Relaxed structures: NaCaP

In NaCaP, every P atom was replaced by As, Sb or Bi. Each began in the structure of NaCaP, and the atoms and the lattice relaxed within its symmetry.

NaCaP (F-43m), relaxed in mBEEF (VASP):
{"group": "F-43m", "cell": {"a": 6.769}, "sites": [["Ca", "4b", 0, 0, 0.5], ["Na", "4a", 0, 0, 0], ["P", "4c", 0.25, 0.25, 0.25]]}

NaCaAs (F-43m), relaxed in mBEEF (VASP):
{"group": "F-43m", "cell": {"a": 6.913}, "sites": [["As", "4c", 0.25, 0.25, 0.25], ["Ca", "4b", 0, 0, 0.5], ["Na", "4a", 0, 0, 0]]}

NaCaAs (F-43m), relaxed in MS2 (GPAW):
{"group": "F-43m", "cell": {"a": 6.919}, "sites": [["As", "4c", 0.25, 0.25, 0.25], ["Ca", "4b", 0, 0, 0.5], ["Na", "4a", 0, 0, 0]]}

NaCaSb (F-43m), relaxed in mBEEF (VASP):
{"group": "F-43m", "cell": {"a": 7.398}, "sites": [["Ca", "4b", 0, 0, 0.5], ["Na", "4a", 0, 0, 0], ["Sb", "4c", 0.25, 0.25, 0.25]]}

NaCaSb (F-43m), relaxed in MS2 (GPAW):
{"group": "F-43m", "cell": {"a": 7.356}, "sites": [["Ca", "4b", 0, 0, 0.5], ["Na", "4a", 0, 0, 0], ["Sb", "4c", 0.25, 0.25, 0.25]]}

NaCaBi (F-43m), relaxed in mBEEF (VASP):
{"group": "F-43m", "cell": {"a": 7.517}, "sites": [["Bi", "4c", 0.25, 0.25, 0.25], ["Ca", "4b", 0, 0, 0.5], ["Na", "4a", 0, 0, 0]]}

NaCaBi (F-43m), relaxed in MS2 (GPAW):
{"group": "F-43m", "cell": {"a": 7.483}, "sites": [["Bi", "4c", 0.25, 0.25, 0.25], ["Ca", "4b", 0, 0, 0.5], ["Na", "4a", 0, 0, 0]]}

NaCaAs (F-43m), held on the lattice of NaCaP, relaxed in r2SCAN (VASP):
{"group": "F-43m", "cell": {"a": 6.762}, "sites": [["As", "4c", 0.25, 0.25, 0.25], ["Ca", "4b", 0, 0, 0.5], ["Na", "4a", 0, 0, 0]]}

NaCaAs (F-43m), held on the lattice of NaCaP, relaxed in mBEEF (VASP):
{"group": "F-43m", "cell": {"a": 6.769}, "sites": [["As", "4c", 0.25, 0.25, 0.25], ["Ca", "4b", 0, 0, 0.5], ["Na", "4a", 0, 0, 0]]}

NaCaAs (F-43m), held on the lattice of NaCaP, relaxed in MS2 (GPAW):
{"group": "F-43m", "cell": {"a": 6.75}, "sites": [["As", "4c", 0.25, 0.25, 0.25], ["Ca", "4b", 0, 0, 0.5], ["Na", "4a", 0, 0, 0]]}
